Relaxed structures: Cmce Bi2TeO6(010) on Cmc21 Rb2S3(010)

2 cells of Bi2TeO6(010) on 1 of Rb2S3(010), with [101] along [100]; the film is strained by +0.6% and −1.7% in the plane and +1.1% along its normal. The learned potential PET-MAD placed the film on the substrate, for up to three pairs of terminations. DFT then relaxed up to 6 Å on each side of the interface, with the rest of the substrate held and the rest of the film rigid, and the same atoms of each slab alone.

The interface (24 Bi, 72 O, 16 Rb, 24 S and 12 Te atoms), relaxed in r2SCAN+rVV10:
148
Lattice="7.4633 0 0 0 7.6384 0 0 0 60.48" pbc="T T F"
Rb 7.455 7.507 7.243
Rb 3.727 2.301 7.425
S 2.06 5.098 7.964
S 5.407 5.086 7.972
S 3.736 6.262 8.397
S 7.461 2.425 9.346
S 1.684 1.263 9.793
S 5.772 1.266 9.791
Rb 0.003 5.9 10.451
Rb 3.728 3.905 10.759
Rb 3.732 0.02 12.253
Rb 0 2.132 12.596
S 1.67 5.072 13.192
S 5.793 5.072 13.192
S 0 6.236 13.646
S 3.732 2.417 14.562
S 2.062 1.253 15.015
S 5.402 1.253 15.015
Rb 3.732 5.951 15.611
Rb 0 3.839 15.955
Rb 0 0.02 17.437
Rb 3.732 2.132 17.78
S 2.062 5.072 18.377
S 5.402 5.072 18.377
S 3.732 6.236 18.83
S 0 2.417 19.746
S 1.67 1.253 20.199
S 5.793 1.253 20.199
Rb 0 5.951 20.795
Rb 3.732 3.839 21.139
Rb 3.767 0.008 22.678
Rb 7.437 2.103 23.017
S 1.656 5.055 23.531
S 5.752 5.087 23.501
S 7.443 6.239 23.948
S 3.889 2.31 25.124
S 2.153 1.185 25.48
S 5.499 1.097 25.596
Rb 3.654 5.737 26.135
Rb 7.207 4.07 26.285
O 5.652 5.895 28.115
Bi 2.359 1.157 28.163
O 0.909 2.602 28.259
O 0.933 7.262 28.341
O 3.261 4.123 28.373
Bi 6.459 0.119 28.91
Bi 1.56 4.116 29.648
Bi 4.994 4.508 29.563
O 3.433 5.693 30.54
O 7.15 1.89 30.586
O 2.74 2.534 30.554
O 6.453 6.324 30.578
O 3.547 0.352 31.942
O 7.231 4.183 31.94
O 1.297 6.455 31.91
O 4.975 2.68 31.982
Te 3.14 2.24 32.391
Te 6.872 2.249 32.369
Te 3.169 6.116 32.382
Te 6.911 6.093 32.399
O 2.773 4.194 32.751
O 5.033 5.701 32.788
O 6.559 0.339 32.853
O 1.295 1.922 32.857
O 3.473 1.974 34.212
O 6.655 2.606 34.211
O 7.205 5.793 34.212
O 2.923 6.425 34.211
Bi 1.332 0.283 35.264
Bi 4.979 0.396 35.265
Bi 5.064 4.102 35.264
Bi 1.247 4.215 35.265
O 3.153 0.343 36.541
O 5.037 2.254 36.517
O 6.885 4.162 36.541
O 1.305 6.073 36.517
O 6.886 0.347 36.613
O 1.312 2.252 36.582
O 3.155 4.167 36.613
O 5.044 6.072 36.582
Bi 6.949 2.212 37.859
Bi 3.13 2.313 37.863
Bi 3.218 6.031 37.859
Bi 6.862 6.132 37.863
O 0.975 0.616 38.913
O 1.544 3.811 38.912
O 4.707 4.435 38.913
O 5.275 7.63 38.912
O 3.159 0.655 40.296
O 5.321 2.249 40.302
O 6.89 4.475 40.296
O 1.589 6.068 40.302
Te 1.299 0.346 40.729
Te 5.028 0.348 40.73
Te 1.296 4.168 40.73
Te 5.031 4.165 40.729
O 6.901 0.028 41.151
O 1.003 2.263 41.153
O 3.169 3.847 41.151
O 4.734 6.082 41.153
O 1.608 0.064 42.548
O 4.789 0.696 42.548
O 5.339 3.883 42.548
O 1.057 4.515 42.548
Bi 3.198 2.193 43.6
Bi 6.844 2.305 43.601
Bi 6.929 6.012 43.6
Bi 3.113 6.124 43.601
O 3.171 0.345 44.853
O 6.909 0.343 44.919
O 1.289 2.257 44.949
O 5.019 2.252 44.878
O 3.178 4.162 44.919
O 6.902 4.164 44.853
O 1.287 6.071 44.878
O 5.021 6.076 44.949
Bi 5.083 0.302 46.195
Bi 1.264 0.404 46.199
Bi 1.352 4.121 46.195
Bi 4.996 4.223 46.199
O 7.141 1.901 47.249
O 2.841 2.525 47.249
O 3.409 5.721 47.249
O 6.572 6.345 47.249
O 3.506 0.336 48.598
O 5.025 2.611 48.588
O 7.238 4.155 48.598
O 1.293 6.43 48.588
Te 3.168 2.245 49.079
Te 6.889 2.253 49.081
Te 3.157 6.072 49.081
Te 6.899 6.064 49.079
O 6.539 0.35 49.583
O 1.307 1.883 49.602
O 2.807 4.169 49.583
O 5.039 5.703 49.602
O 3.671 1.921 50.876
O 6.573 2.754 50.881
O 7.403 5.741 50.876
O 2.842 6.573 50.881
Bi 4.649 0.353 52.155
Bi 5.012 3.717 52.185
Bi 0.917 4.172 52.155
Bi 1.28 7.536 52.185
O 2.912 0.633 53.194
O 5.334 1.981 53.214
O 6.643 4.452 53.194
O 1.602 5.8 53.214

The strained slab of Cmce Bi2TeO6(010) alone (24 Bi, 72 O and 12 Te atoms), relaxed in r2SCAN+rVV10:
108
Lattice="7.4633 0 0 0 7.6384 0 0 0 38.4" pbc="T T F"
O 3.309 4.115 6.72
O 5.258 6.42 6.729
O 1.448 1.827 6.763
O 1.126 6.788 7.372
Bi 6.764 0.197 7.461
Bi 2.751 0.401 7.599
Bi 1.558 3.716 7.707
Bi 4.972 4.708 7.833
O 2.769 2.433 9.027
O 3.369 5.639 9.025
O 7.21 1.861 9.073
O 6.37 6.431 9.109
O 3.467 0.317 10.33
O 4.992 2.632 10.434
O 7.228 4.176 10.396
O 1.289 6.46 10.441
Te 3.156 2.235 10.881
Te 6.886 2.253 10.857
Te 3.155 6.054 10.864
Te 6.904 6.08 10.879
O 1.31 1.922 11.337
O 2.795 4.151 11.262
O 5.024 5.696 11.295
O 6.573 0.347 11.358
O 3.482 1.954 12.696
O 6.664 2.586 12.696
O 7.214 5.773 12.696
O 2.932 6.406 12.696
Bi 1.341 0.264 13.749
Bi 4.987 0.376 13.749
Bi 5.072 4.083 13.749
Bi 1.256 4.195 13.749
O 3.162 0.323 15.026
O 5.045 2.235 15.001
O 6.894 4.142 15.026
O 1.314 6.054 15.001
O 6.895 0.328 15.097
O 1.321 2.233 15.067
O 3.164 4.147 15.097
O 5.052 6.052 15.067
Bi 6.958 2.192 16.343
Bi 3.139 2.294 16.347
Bi 3.227 6.012 16.343
Bi 6.87 6.113 16.347
O 0.984 0.596 17.397
O 1.552 3.792 17.397
O 4.715 4.415 17.397
O 5.284 7.611 17.397
O 3.168 0.636 18.781
O 5.33 2.23 18.786
O 6.899 4.455 18.781
O 1.598 6.049 18.786
Te 1.308 0.327 19.214
Te 5.037 0.329 19.214
Te 1.305 4.148 19.214
Te 5.04 4.146 19.214
O 6.91 0.008 19.635
O 1.012 2.243 19.638
O 3.178 3.828 19.635
O 4.743 6.062 19.638
O 1.617 0.045 21.033
O 4.798 0.677 21.032
O 5.348 3.864 21.033
O 1.066 4.496 21.032
Bi 3.207 2.173 22.085
Bi 6.853 2.286 22.086
Bi 6.938 5.992 22.085
Bi 3.122 6.105 22.086
O 3.18 0.325 23.338
O 6.911 4.144 23.338
O 6.918 0.323 23.403
O 1.298 2.237 23.433
O 5.028 2.233 23.362
O 3.187 4.143 23.403
O 1.296 6.052 23.362
O 5.029 6.057 23.433
Bi 5.092 0.283 24.68
Bi 1.273 0.384 24.683
Bi 1.361 4.102 24.68
Bi 5.005 4.203 24.683
O 7.15 1.882 25.733
O 2.849 2.506 25.734
O 3.418 5.701 25.733
O 6.581 6.325 25.734
O 3.515 0.316 27.083
O 5.034 2.592 27.072
O 7.247 4.135 27.083
O 1.302 6.411 27.072
Te 3.177 2.226 27.563
Te 6.898 2.234 27.566
Te 6.908 6.045 27.563
Te 3.166 6.053 27.566
O 6.548 0.331 28.067
O 1.316 1.864 28.087
O 2.816 4.15 28.067
O 5.048 5.683 28.087
O 3.68 1.902 29.36
O 6.582 2.734 29.366
O 7.412 5.721 29.36
O 2.851 6.554 29.366
Bi 4.658 0.334 30.64
Bi 0.926 4.153 30.64
Bi 5.021 3.698 30.669
Bi 1.289 7.517 30.669
O 2.92 0.614 31.679
O 5.343 1.961 31.698
O 6.652 4.433 31.679
O 1.611 5.78 31.698

The interface (24 Bi, 72 O, 16 Rb, 24 S and 12 Te atoms), relaxed in r2SCAN+rVV10:
148
Lattice="7.4633 0 0 0 7.6384 0 0 0 60.48" pbc="T T F"
S 0.025 2.204 7.155
S 1.715 1.127 7.716
S 5.763 1.18 7.691
Rb 7.451 5.984 7.998
Rb 3.713 3.546 8.642
Rb 3.741 7.635 10.102
Rb 0.004 2.088 10.36
S 5.776 5.039 10.834
S 1.682 5.051 10.835
S 7.455 6.196 11.289
S 3.732 2.417 12.306
S 2.062 1.253 12.759
S 5.402 1.253 12.759
Rb 3.732 5.951 13.355
Rb 0 3.839 13.699
Rb 0 0.02 15.181
Rb 3.732 2.132 15.525
S 2.062 5.072 16.121
S 5.402 5.072 16.121
S 3.732 6.236 16.574
S 0 2.417 17.49
S 1.67 1.253 17.944
S 5.793 1.253 17.944
Rb 0 5.951 18.54
Rb 3.732 3.839 18.883
Rb 3.732 0.02 20.366
Rb 0 2.132 20.709
S 1.67 5.072 21.305
S 5.793 5.072 21.305
S -0.001 6.255 21.741
S 3.693 2.383 22.779
S 2.023 1.184 23.184
S 5.402 1.269 23.248
Rb 3.776 5.96 23.673
Rb 0.107 3.864 23.975
Rb 3.522 2.042 26.086
Rb 7.219 0.203 26.158
S 5.559 4.817 26.367
S 2.224 5.215 26.459
S 4.05 6.134 26.858
O 5.359 1.791 28.164
O 2.732 0.656 28.383
O 0.175 3.457 28.517
O 0.315 6.814 28.599
Bi 5.662 3.691 29.039
Bi 1.372 5.09 29.191
Bi 4.493 0.413 29.522
Bi 1.093 0.823 29.702
O 3.264 1.899 30.661
O 6.213 2.294 30.692
O 7.021 5.431 30.719
O 2.511 6.677 30.734
O 7.118 0.275 32.036
O 1.094 2.591 31.996
O 3.291 4.21 31.974
O 4.837 6.454 32.021
Te 6.696 2.231 32.499
Te 2.992 2.308 32.49
Te 6.723 6.017 32.472
Te 2.971 6.125 32.5
O 2.678 0.396 32.993
O 4.841 1.908 32.96
O 6.364 4.125 32.967
O 1.133 5.713 32.953
O 7.026 1.968 34.311
O 2.744 2.6 34.31
O 3.295 5.787 34.311
O 6.476 6.419 34.31
Bi 4.885 0.277 35.363
Bi 1.068 0.39 35.364
Bi 1.153 4.096 35.363
Bi 4.8 4.209 35.364
O 6.706 0.337 36.64
O 1.126 2.248 36.616
O 2.974 4.156 36.64
O 4.858 6.067 36.616
O 2.976 0.342 36.712
O 4.865 2.247 36.682
O 6.708 4.161 36.712
O 1.133 6.066 36.682
Bi 3.039 2.206 37.958
Bi 6.683 2.307 37.962
Bi 6.771 6.025 37.958
Bi 2.951 6.127 37.962
O 4.528 0.61 39.012
O 5.097 3.805 39.011
O 0.796 4.429 39.012
O 1.365 7.624 39.011
O 6.712 0.65 40.395
O 1.411 2.243 40.401
O 2.98 4.469 40.395
O 5.143 6.062 40.401
Te 1.118 0.343 40.829
Te 4.852 0.34 40.828
Te 1.121 4.159 40.828
Te 4.849 4.162 40.829
O 2.99 0.022 41.25
O 6.722 3.841 41.25
O 4.555 2.257 41.252
O 0.824 6.076 41.252
O 5.16 0.058 42.647
O 0.879 0.69 42.647
O 1.429 3.877 42.647
O 4.61 4.51 42.647
Bi 6.751 2.187 43.7
Bi 2.934 2.299 43.7
Bi 3.019 6.006 43.7
Bi 6.666 6.119 43.7
O 2.999 0.337 45.018
O 6.724 0.339 44.952
O 1.109 2.246 44.977
O 4.842 2.251 45.048
O 2.992 4.158 44.952
O 6.731 4.156 45.018
O 1.11 6.07 45.048
O 4.84 6.066 44.977
Bi 1.173 0.296 46.294
Bi 4.817 0.398 46.298
Bi 4.905 4.116 46.294
Bi 1.085 4.217 46.298
O 3.231 1.895 47.348
O 6.394 2.519 47.348
O 6.962 5.715 47.348
O 2.662 6.339 47.348
O 7.059 0.33 48.698
O 1.115 2.605 48.687
O 3.328 4.149 48.698
O 4.846 6.425 48.687
Te 2.978 2.247 49.181
Te 6.721 2.24 49.178
Te 2.989 6.059 49.178
Te 6.71 6.067 49.181
O 2.628 0.344 49.682
O 4.86 1.878 49.701
O 6.36 4.163 49.682
O 1.129 5.697 49.701
O 7.224 1.916 50.975
O 2.663 2.748 50.98
O 3.492 5.735 50.975
O 6.395 6.567 50.98
Bi 0.739 0.347 52.254
Bi 1.102 3.711 52.284
Bi 4.47 4.167 52.254
Bi 4.833 7.53 52.284
O 6.465 0.627 53.293
O 1.423 1.975 53.313
O 2.733 4.446 53.293
O 5.155 5.794 53.313
